Relaxed surfaces of SrBaTaGaO6 (F-43m)

Miller indices refer to the conventional cell with roughly a = 8.0 Å. A slab's termination, or an adsorbate's site, needn't be the most stable one. Unless it was free, the lattice is the bulk crystal's, which may come from another functional.

A (100) slab (3 Ba, 3 Ga, 18 O, 3 Sr and 3 Ta atoms), relaxed in r2SCAN with the first 10 atoms held:
30
Lattice="5.6429 0 0 0 5.6429 0 0 0 25.7818" pbc="T T F"
Ga 0 0 11.89
O 1.415 1.415 11.89
O 4.228 1.415 11.89
Ta 2.821 2.821 11.89
O 1.415 4.228 11.89
O 4.228 4.228 11.89
O 0 0 13.892
Ba 2.821 0 13.885
Sr 0 2.821 13.885
O 2.821 2.821 13.879
O 1.411 1.384 7.886
O 4.232 1.384 7.886
O 1.411 4.258 7.886
O 4.232 4.258 7.886
Ta 0 0 7.98
Ga 2.821 2.821 7.986
Sr 2.821 0 9.735
Ba 0 2.821 9.83
O 0 0 9.858
O 2.821 2.821 9.902
Ta 0 0 15.897
O 1.4 1.405 15.895
O 4.243 1.405 15.895
O 1.4 4.238 15.895
O 4.243 4.238 15.895
Ga 2.821 2.821 15.97
Sr 2.821 0 17.618
O 0 0 17.873
Ba 0 2.821 17.898
O 2.821 2.821 17.903

A (110) slab (4 Ba, 4 Ga, 24 O, 4 Sr and 4 Ta atoms), relaxed in r2SCAN:
40
Lattice="5.6429 0 0 0 7.9803 0 0 0 27.0767" pbc="T T F"
O 1.463 7.905 8.012
O 4.18 7.905 8.012
Ba 2.821 1.876 9.087
Ta 0 7.937 9.083
O 0 2.15 9.159
O 0 5.829 9.229
Sr 2.821 6.274 9.367
Ga 0 3.981 9.605
O 1.391 0.035 10.743
O 4.252 0.035 10.743
O 1.496 3.987 10.652
O 4.147 3.987 10.652
Ga 2.821 0.02 12.096
Sr 0 1.852 12.088
O 2.821 2.015 12.142
Ba 0 6.049 12.116
O 2.821 5.981 12.129
Ta 2.821 3.982 12.152
O 1.404 4.003 13.495
O 4.239 4.003 13.495
O 1.418 0.012 13.581
O 4.225 0.012 13.581
O 0 1.991 14.948
O 0 6.005 14.935
Ta 0 7.972 14.925
Ba 2.821 2.059 14.961
Ga 0 4.01 14.981
Sr 2.821 5.842 14.989
O 1.431 4.025 16.333
O 4.212 4.025 16.333
O 1.325 7.978 16.424
O 4.318 7.978 16.424
Ga 2.821 7.971 17.472
Sr 0 2.283 17.71
O 2.821 1.839 17.848
O 2.821 6.14 17.918
Ta 2.821 3.947 17.994
Ba 0 5.866 17.99
O 1.359 3.914 19.065
O 4.284 3.914 19.065

A (111) slab (6 Ba, 6 Ga, 36 O, 6 Sr and 6 Ta atoms), relaxed in r2SCAN with the first 22 atoms held:
60
Lattice="5.6429 0 0 0 9.7738 0 0 0 29.6223" pbc="T T F"
Ga 0 0 12.507
Ga 2.821 4.887 12.507
O 1.415 0.817 13.663
O 4.228 0.817 13.663
Ba 0 3.258 13.659
O 2.821 3.253 13.663
O 1.406 5.704 13.663
O 4.237 5.704 13.663
O 0 8.14 13.663
Ba 2.821 8.145 13.659
Ta 2.821 1.629 14.811
Ta 0 6.516 14.811
Sr 0 0 15.963
O 2.821 0.005 15.959
O 1.415 2.441 15.959
O 4.228 2.441 15.959
O 0 4.892 15.959
Sr 2.821 4.887 15.963
O 1.406 7.328 15.959
O 4.237 7.328 15.959
Ga 0 3.258 17.115
Ga 2.821 8.145 17.115
Ga 5.511 6.624 8.589
O 3.909 7.304 8.642
Ba 5.604 0.276 8.832
O 1.268 7.606 8.909
Ba 2.779 4.691 9.036
O 0.033 4.932 9.002
O 2.914 0.045 9.211
O 1.337 2.481 9.166
O 4.219 2.566 9.158
Ta 5.612 3.21 10.219
Ta 2.804 8.251 10.172
Sr 2.787 1.683 11.194
O 2.739 6.495 11.246
O 4.349 8.76 11.269
O 5.563 1.599 11.36
O 1.408 4.098 11.387
O 4.255 4.191 11.382
O 1.457 8.98 11.368
Sr 0.044 6.446 11.606
Ba 0.006 6.552 18.117
O 0.063 1.643 18.246
O 4.231 8.962 18.204
Ba 2.807 1.634 18.336
O 4.22 4.033 18.332
O 1.406 4.226 18.296
O 2.912 6.531 18.335
O 1.389 8.878 18.257
Ta 5.621 0.046 19.446
Ta 2.864 4.841 19.495
O 4.273 0.87 20.439
Sr 2.836 8.478 20.384
O 1.367 0.649 20.524
Sr 0.038 2.954 20.565
O 2.462 3.422 20.581
O 5.35 8.104 20.647
O 4.573 5.243 20.733
O 1.862 6.144 20.824
Ga 0.147 6.456 21.104

A (211) slab (7 Ba, 7 Ga, 42 O, 7 Sr and 7 Ta atoms), relaxed in r2SCAN with the first 26 atoms held:
70
Lattice="5.6429 0 0 0 13.8223 0 0 0 27.2081" pbc="T T F"
Ga 2.821 2.304 11.975
O 0 5.756 11.98
Ba 2.821 5.759 11.975
Ta 2.821 9.215 11.975
O 0 12.674 11.97
Sr 2.821 12.67 11.975
O 1.406 3.459 12.792
O 4.237 3.459 12.792
O 1.415 10.363 12.787
O 4.228 10.363 12.787
O 2.821 1.148 13.609
Ba 0 1.152 13.604
Ta 0 4.607 13.604
Sr 0 8.063 13.604
O 2.821 8.067 13.599
Ga 0 11.519 13.604
O 1.406 5.756 14.416
O 4.237 5.756 14.416
O 1.415 12.674 14.421
O 4.228 12.674 14.421
Ta 2.821 0 15.233
O 0 3.459 15.228
Sr 2.821 3.456 15.233
Ga 2.821 6.911 15.233
O 0 10.363 15.238
Ba 2.821 10.367 15.233
O 2.891 3.685 7.408
O 2.777 10.53 7.594
Ba 2.809 1.225 8.462
Sr 2.923 8.408 8.52
O 5.403 8.231 8.794
O 0.023 1.387 8.9
Ta 2.944 4.724 8.879
Ga 2.822 11.652 8.912
O 1.639 5.993 9.257
O 4.57 5.462 9.406
O 1.434 12.772 9.485
O 4.2 12.786 9.478
O 2.714 3.431 10.23
Ga 0.016 7.058 10.17
Ba 0.011 10.35 10.202
Ta 0.004 0.073 10.275
O 2.842 10.418 10.39
Sr 0.024 3.343 10.526
O 1.429 1.168 11.182
O 4.222 1.214 11.153
O 4.165 8.008 11.197
O 1.393 8.086 11.172
O 1.443 1.171 16.024
O 4.186 1.19 16.024
O 1.43 8.008 16.064
O 4.219 7.987 16.092
Ba 5.64 5.747 16.831
Sr 0.004 12.683 16.824
O 2.817 5.644 16.863
O 2.84 12.656 16.872
Ta 5.638 9.155 16.97
Ga 5.642 2.044 17.065
O 1.415 10.297 17.725
O 4.189 10.235 17.751
O 1.348 3.412 17.909
O 4.299 3.425 17.922
Ta 2.817 4.464 18.323
Ga 2.82 11.376 18.327
O 5.637 0.751 18.361
O 0.077 7.901 18.37
Sr 2.766 7.977 18.468
Ba 2.835 0.774 18.931
O 2.809 5.707 19.644
O 2.83 12.359 19.748

A (210) slab (6 Ba, 6 Ga, 36 O, 6 Sr and 6 Ta atoms), relaxed in r2SCAN with the first 30 atoms held:
60
Lattice="7.9803 0 0 -3.9901 8.9222 0 0 0 27.3902" pbc="T T F"
Ba 1.995 0.892 11.466
Sr 5.985 0.892 11.466
O 3.99 5.348 11.463
O 0 5.359 11.469
O 0 2.674 12.364
O 3.99 2.68 12.352
O -1.989 7.138 12.358
Ta 0 7.138 12.358
O 1.989 7.138 12.358
Ga 3.99 7.138 12.358
O 0 8.916 13.248
O 0 0.006 13.253
Ba -1.995 4.461 13.25
Sr 1.995 4.461 13.25
Ta 0 1.784 14.143
O 1.989 1.784 14.143
Ga 3.99 1.784 14.143
O 5.992 1.784 14.143
O 0 6.248 14.137
O 3.99 6.243 14.148
O 0 3.563 15.032
O 3.99 3.575 15.038
Sr -1.995 8.03 15.035
Ba 1.995 8.03 15.035
O 0 0.895 15.921
O 3.99 0.889 15.933
O -2.002 5.353 15.927
Ga 0 5.353 15.927
O 2.002 5.353 15.927
Ta 3.99 5.353 15.927
O 4.025 7.361 7.897
O 1.904 8.879 8.741
O -1.892 8.857 8.767
O 4.033 4.594 8.911
Ta 3.937 8.895 8.859
Ga 3.97 0.156 9.047
Ba 2.051 6.124 9.459
O -0.029 1.812 9.645
Sr -2.241 6.222 9.688
O 4.074 1.765 9.832
Ta 4.015 3.587 10.454
O 0.011 7.906 10.51
O 3.949 8.053 10.546
O 1.956 3.645 10.569
O 6.049 3.687 10.554
Ga -0.004 3.454 10.67
O -0.034 7.207 16.724
Sr 5.774 2.646 16.794
O 4.056 7.124 16.841
Ba 2.008 2.766 16.995
Ga 3.996 8.832 17.474
O 0.031 4.559 17.74
O 3.946 4.624 17.714
O 1.843 0.044 17.893
Ta 3.921 0.041 17.905
O 2.187 8.896 17.851
Sr 1.796 6.285 18.3
O 4.099 1.762 18.494
Ba -1.838 6.062 18.568
O 0.057 7.749 19.324
